Relaxed structures from a DFT study of an O vacancy in a stack of amorphous HfO2 between W(110) electrodes

They can include metastable forms and reference structures, such as a clean host or a free molecule. Learned potentials proposed many of the starting structures, and made any amorphous part.

A periodic cell (Hf52O103W80), relaxed in r2SCAN:
235
Lattice="10.3903 0 0 -0.9665 10.9352 0 0.1414 0.2053 28.308" pbc="T T T"
W 2.327 4.596 0.011
W 2.019 7.386 0.018
W 7.906 0.473 0.126
W 2.59 1.894 0.11
W -0.092 2.652 0.117
W 4.933 3.93 0.08
W 7.405 5.913 0.088
W 4.464 9.439 0.144
W 1.8 10.134 0.113
W 5.183 1.205 0.159
W 8.821 4.287 2.247
W 6.14 4.954 2.228
W 3.489 5.668 2.234
W 0.816 6.36 2.173
W 8.58 7.021 2.217
W 5.901 7.692 2.212
W 0.55 9.089 2.199
W 8.328 9.721 2.212
W 3.974 0.203 2.322
W 1.305 0.88 2.275
W 9.038 1.548 2.274
W 6.412 2.251 2.281
W 3.746 2.938 2.288
W 1.069 3.614 2.262
W 3.214 8.376 2.25
W 5.666 10.424 2.286
W 7.355 5.993 4.449
W 7.846 0.53 4.499
W 5.179 1.214 4.52
W 2.509 1.906 4.515
W -0.134 2.572 4.514
W 7.594 3.264 4.511
W 4.944 3.944 4.502
W 2.271 4.638 4.476
W -0.378 5.305 4.476
W 4.696 6.671 4.467
W 2.016 7.373 4.472
W -0.631 8.047 4.461
W 7.109 8.729 4.458
W 4.448 9.409 4.485
W 1.771 10.103 4.499
W -0.867 10.78 4.507
W 3.932 0.212 6.745
W 3.729 2.909 6.745
W 8.815 4.275 6.703
W 3.47 5.663 6.723
W 0.824 6.357 6.7
W 8.532 7.012 6.665
W 5.884 7.678 6.674
W 3.195 8.388 6.701
W 0.576 9.076 6.75
W 8.299 9.771 6.729
W 5.651 10.45 6.693
W 1.303 0.88 6.785
W 9.026 1.564 6.792
W 6.415 2.214 6.791
W 1.102 3.586 6.752
W 6.162 4.933 6.758
W 9.611 7.92 8.842
W 4.501 9.442 8.798
W 4.921 3.928 8.887
W 2.308 4.712 8.861
W -0.405 5.299 8.864
W 7.359 5.9 8.869
W 4.621 6.792 8.867
W 7.064 8.744 8.853
W 5.124 1.186 8.98
W -0.057 2.68 8.991
W 2.041 7.379 9.016
W 1.771 10.082 8.973
W -0.816 10.804 8.955
W 7.816 0.459 9.089
W 2.58 1.881 9.189
W 7.701 3.193 9.197
O 5.657 5.502 10.139
O 8.222 8.442 10.595
O 1.801 8.745 10.693
O 3.954 1.669 10.85
O 1.128 2.324 10.817
O 8.055 0.379 11.121
O 7.58 2.978 11.169
O -0.66 10.86 11.251
Hf -0.214 8.812 11.361
Hf 3.809 9.079 11.523
Hf 9.437 1.835 11.566
Hf 0.521 5.214 11.624
Hf 5.965 1.682 11.774
Hf 6.927 9.373 12.005
Hf 5.416 5.773 12.144
O 5.55 7.863 12.105
Hf 2.092 0.929 12.17
O 2.423 5.323 12.205
O -0.023 6.996 12.335
O 5.106 10.472 12.289
O 5.35 3.645 12.529
O 9.755 3.736 12.536
O 7.248 5.602 12.505
O 2.605 10.477 12.472
O 3.077 7.951 13.103
O 8.823 8.803 13.067
O 7.521 1.851 13.321
O 0.081 1.419 13.405
O 2.451 2.475 13.421
Hf 7.707 3.907 13.535
O 0.566 10.245 13.644
O 5.048 1.455 13.801
O 7.096 10.255 13.834
Hf 2.466 6.17 14.033
O 0.509 5.321 14.051
O 4.559 5.608 14.068
Hf 9.592 7.154 14.311
Hf 2.331 9.433 14.254
Hf 4.223 3.218 14.356
Hf 0.661 3.308 14.409
Hf 9.066 10.534 14.421
Hf 6.602 0.492 14.662
O 8.249 5.731 14.81
O 1.178 7.699 14.75
O 9.056 3.333 15.021
O 6.253 3.738 15.071
O 2.511 4.346 15.128
O 4.217 9.953 15.139
O 9.091 8.811 15.61
Hf 5.437 6.087 15.911
O 3.452 7.173 15.861
O 6.124 8.006 15.919
O 8.634 0.254 15.969
O 0.82 0.684 16.101
O 3.481 2.088 16.089
O 1.826 9.554 16.287
O -0.268 6.491 16.402
O 6.372 1.368 16.55
Hf 9.077 4.815 16.516
O 0.5 3.585 16.552
O 4.528 4.414 16.719
Hf 4.287 8.801 16.852
O 7.023 5.268 17.048
Hf 1.351 7.561 16.958
Hf 7.597 9.107 16.953
Hf 2.65 0.602 17.122
Hf 6.224 3.295 17.18
Hf 9.722 1.376 17.271
Hf 2.538 3.947 17.254
O 8.376 2.974 17.595
O 2.054 5.85 17.825
O 5.831 9.722 17.808
O 3.403 10.571 17.825
O 5.085 6.778 17.977
O 1.936 2.245 18.182
O 7.853 7.7 18.305
O 8.431 10.497 18.288
Hf 6.037 0.552 18.487
O 3 8.178 18.456
O 0.459 8.193 18.604
O 5.143 2.349 18.654
O 9.002 5.372 18.762
Hf 6.713 6.08 19.019
O 3.479 4.317 19.16
O 1.228 11.009 19.164
O 9.904 1.697 19.384
O 6.745 4.068 19.41
Hf 3.368 6.346 19.493
Hf 9.431 7.341 19.627
Hf 8.924 3.552 19.685
O 7.442 0.998 19.844
Hf 2.628 9.706 19.76
O 0.649 3.812 19.943
Hf 1.581 1.892 20.17
O 4.199 10.853 20.244
Hf 8.18 10.823 20.326
Hf 4.859 3.57 20.426
O 5.164 5.915 20.462
O 9.13 9.047 20.684
O 7.539 6.862 20.791
O 3.431 2.068 20.997
O 2.314 5.943 21.09
O 3.916 8.255 21.054
O -0.245 6.49 21.256
O 6.537 9.647 21.331
O 0.577 0.395 21.376
O 9.021 4.258 21.487
O 1.637 9.452 21.508
Hf 6.481 0.593 21.736
Hf 0.851 4.821 21.709
O 6.156 2.571 21.752
Hf 5.76 7.755 21.765
O 8.544 1.105 22.107
O 1.296 2.78 22.254
O 4.206 4.047 22.405
Hf -0.225 9.334 22.407
Hf 8.495 5.905 22.671
O 4.663 0.205 22.766
O 6.434 6.135 22.994
Hf 3.097 9.236 23.008
Hf 10.257 1.457 23.054
Hf 3.465 2.157 23.135
O 9.244 7.764 23.255
Hf 5.946 4.08 23.471
O 4.95 8.492 23.5
O -0.005 5.271 23.641
O 7.912 4.048 23.701
O 9.157 10.485 23.771
O 1.14 8.784 23.889
O 2.065 0.956 24.12
O 5.265 2.286 24.324
O 10.124 2.516 24.726
O 2.798 3.505 24.736
Hf 0.148 7.072 24.831
O 6.354 10.876 24.876
O 8.523 6.144 24.989
O 2.045 6.516 24.99
O 3.132 9.679 24.987
O 5.425 4.85 25.239
Hf 9.132 4.196 25.415
Hf 1.16 10.126 25.65
Hf 3.432 5.344 25.707
Hf 4.999 9.218 25.661
Hf 8.198 10.151 25.69
Hf 6.452 1.531 25.804
Hf 1.528 2.331 25.832
O 7.016 8.486 25.779
Hf 6.666 6.448 25.865
O -0.481 8.734 25.936
O 4.688 7.149 26.011
O 7.666 3.083 26.149
O 0.45 0.354 26.177
O 2.867 0.868 26.698
O 0.442 4.088 26.666
O 4.475 10.994 26.773
W -0.459 8.248 28.1
W 7.73 3.41 28.233
W -0.216 5.57 28.221
W 4.779 6.942 28.252
W 7.216 8.868 28.259
W -0.77 11.116 28.257

A periodic cell (Hf52O103W80), relaxed in r2SCAN:
235
Lattice="10.3903 0 0 -0.9665 10.9352 0 0.1414 0.2053 28.308" pbc="T T T"
W 4.893 3.962 0.032
W 7.885 0.499 0.095
W 5.163 1.217 0.12
W 2.571 1.908 0.087
W -0.104 2.672 0.092
W 7.364 5.942 0.063
W 4.443 9.463 0.099
W 1.778 10.153 0.084
W 0.798 6.374 2.13
W 6.39 2.27 2.248
W 3.722 2.968 2.244
W 1.052 3.638 2.223
W 8.796 4.303 2.225
W 6.114 4.977 2.195
W 3.46 5.691 2.189
W 8.554 7.043 2.189
W 5.875 7.713 2.184
W 3.196 8.4 2.219
W 0.532 9.104 2.172
W 8.308 9.741 2.183
W 3.955 0.224 2.292
W 1.287 0.899 2.255
W 9.02 1.569 2.252
W 5.646 10.444 2.252
W 2.251 4.656 4.444
W -0.397 5.322 4.446
W 7.334 6.01 4.424
W 4.674 6.689 4.436
W 1.996 7.391 4.443
W -0.649 8.063 4.432
W 7.088 8.747 4.432
W 7.826 0.548 4.473
W 5.16 1.234 4.49
W 2.491 1.926 4.486
W -0.152 2.59 4.489
W 7.573 3.282 4.484
W 4.923 3.963 4.471
W 4.428 9.427 4.456
W 1.753 10.121 4.473
W -0.886 10.798 4.483
W 8.515 7.028 6.64
W 5.865 7.693 6.649
W 3.915 0.228 6.722
W 3.714 2.925 6.719
W 1.085 3.602 6.727
W 8.798 4.291 6.683
W 6.146 4.949 6.733
W 3.453 5.678 6.696
W 0.806 6.372 6.675
W 3.179 8.402 6.675
W 0.56 9.091 6.726
W 8.283 9.786 6.706
W 5.635 10.466 6.67
W 1.288 0.896 6.763
W 9.009 1.58 6.772
W 6.4 2.229 6.769
W 2.294 4.721 8.836
W 9.968 5.309 8.849
W 7.341 5.91 8.849
W 4.606 6.803 8.846
W 9.594 7.933 8.819
W 7.05 8.753 8.833
W 4.487 9.454 8.775
W 4.905 3.941 8.866
W 1.758 10.09 8.948
W -0.824 10.816 8.933
W 5.114 1.201 8.964
W -0.068 2.688 8.978
W 2.025 7.388 8.992
W 7.804 0.467 9.075
W 2.569 1.897 9.178
W 7.691 3.2 9.194
O 5.633 5.512 10.127
O 8.207 8.459 10.582
O 1.793 8.749 10.675
O 3.939 1.658 10.844
O 1.127 2.325 10.812
O 8.067 0.366 11.103
O 7.572 2.969 11.157
Hf -0.221 8.803 11.342
O -0.64 10.856 11.251
Hf 3.803 9.068 11.511
Hf 9.442 1.829 11.566
Hf 0.547 5.209 11.626
Hf 5.955 1.677 11.78
Hf 6.921 9.371 12.012
Hf 5.41 5.756 12.146
O 5.548 7.852 12.087
Hf 2.098 0.928 12.18
O 2.454 5.34 12.206
O -0.022 6.989 12.323
O 5.103 10.461 12.256
O 5.337 3.632 12.539
O 9.762 3.734 12.525
O 7.241 5.582 12.501
O 2.602 10.466 12.464
O 3.093 7.954 13.113
O 8.839 8.809 13.064
O 7.531 1.841 13.308
O 0.087 1.415 13.409
O 2.463 2.47 13.432
Hf 7.717 3.899 13.542
O 0.588 10.266 13.688
O 5.058 1.437 13.812
O 7.092 10.249 13.843
O 0.538 5.313 14.029
Hf 2.486 6.167 14.044
O 4.58 5.608 14.088
Hf 9.608 7.148 14.312
Hf 2.35 9.436 14.264
Hf 4.242 3.203 14.393
Hf 0.681 3.305 14.412
Hf 9.075 10.523 14.437
Hf 6.623 0.504 14.693
O 8.271 5.719 14.799
O 1.194 7.699 14.756
O 9.076 3.332 15.015
O 6.278 3.676 15.078
O 2.527 4.34 15.142
O 4.238 9.96 15.157
O 9.082 8.791 15.614
Hf 5.417 6.103 15.944
O 3.464 7.167 15.891
O 6.12 8.006 15.949
O 8.658 0.256 15.976
O 0.844 0.626 16.148
O 3.479 2.053 16.116
O 1.896 9.523 16.317
O -0.242 6.463 16.387
Hf 9.086 4.8 16.516
O 6.393 1.343 16.592
O 0.522 3.569 16.55
O 4.54 4.379 16.719
Hf 4.264 8.824 16.885
O 7.028 5.262 17.039
Hf 1.362 7.54 16.977
Hf 7.599 9.103 16.975
Hf 2.675 0.569 17.178
Hf 6.244 3.275 17.201
Hf 9.754 1.355 17.302
Hf 2.546 3.924 17.281
O 8.414 2.964 17.597
O 2.075 5.84 17.846
O 5.832 9.714 17.831
O 3.418 10.558 17.894
O 5.081 6.76 18.012
O 1.922 2.208 18.202
O 7.853 7.69 18.317
O 8.422 10.498 18.316
Hf 6.052 0.539 18.545
O 2.991 8.178 18.524
O 0.419 8.181 18.576
O 5.148 2.332 18.669
O 9.008 5.368 18.771
Hf 6.731 6.052 19.018
O 3.475 4.297 19.181
O 1.281 10.976 19.263
O 9.926 1.692 19.423
O 6.775 4.037 19.376
Hf 3.401 6.331 19.524
Hf 9.431 7.329 19.641
Hf 8.937 3.54 19.701
O 7.457 1.013 19.873
O 0.666 3.834 19.939
Hf 2.667 9.669 19.897
Hf 1.6 1.885 20.201
O 4.24 10.803 20.319
Hf 4.891 3.566 20.439
Hf 8.169 10.846 20.368
O 5.204 5.827 20.464
O 9.113 9.046 20.685
O 7.556 6.842 20.792
O 3.45 2.077 20.993
O 3.952 8.091 21.058
O 2.34 5.961 21.155
O -0.223 6.508 21.289
O 0.619 0.365 21.414
O 6.548 9.653 21.403
O 9.047 4.267 21.498
O 1.688 9.209 21.639
Hf 0.865 4.816 21.717
Hf 6.459 0.597 21.835
O 6.241 2.628 21.763
Hf 5.815 7.754 21.77
O 8.591 1.128 22.126
O 1.272 2.784 22.23
O 4.241 4.029 22.413
Hf -0.24 9.336 22.392
Hf 8.508 5.896 22.685
O 4.747 0.47 22.836
O 6.47 6.134 23.002
Hf 10.291 1.473 23.08
Hf 3.56 2.083 23.125
Hf 2.895 8.329 23.181
O 9.195 7.771 23.278
Hf 5.981 4.066 23.459
O 4.93 8.345 23.513
O 7.953 4.078 23.737
O 0.024 5.293 23.694
O 9.157 10.489 23.779
O 0.971 8.78 23.98
O 2.058 0.996 24.131
O 2.317 6.694 24.338
O 5.303 2.393 24.42
O 2.795 3.584 24.731
O 10.142 2.554 24.75
Hf 0.102 7.091 24.827
O 3.08 9.542 24.818
O 6.327 10.879 24.788
O 8.53 6.179 25.013
O 5.395 4.915 25.219
Hf 9.15 4.222 25.459
Hf 3.448 5.415 25.551
Hf 4.959 9.272 25.558
Hf 1.145 10.154 25.623
Hf 8.18 10.182 25.654
Hf 6.489 1.528 25.803
Hf 1.568 2.373 25.804
Hf 6.648 6.499 25.834
O 6.985 8.536 25.79
O -0.563 8.747 25.95
O 4.667 7.202 25.983
O 0.437 0.369 26.17
O 7.65 3.129 26.151
O 2.868 0.88 26.673
O 0.524 4.146 26.697
O 4.415 10.993 26.684
W -0.478 8.263 28.053
W 7.719 3.44 28.216
W 2.426 4.83 28.192
W -0.252 5.61 28.192
W 4.744 6.961 28.21
W 7.182 8.892 28.227
W -0.78 11.138 28.236
W 2.128 7.617 28.265
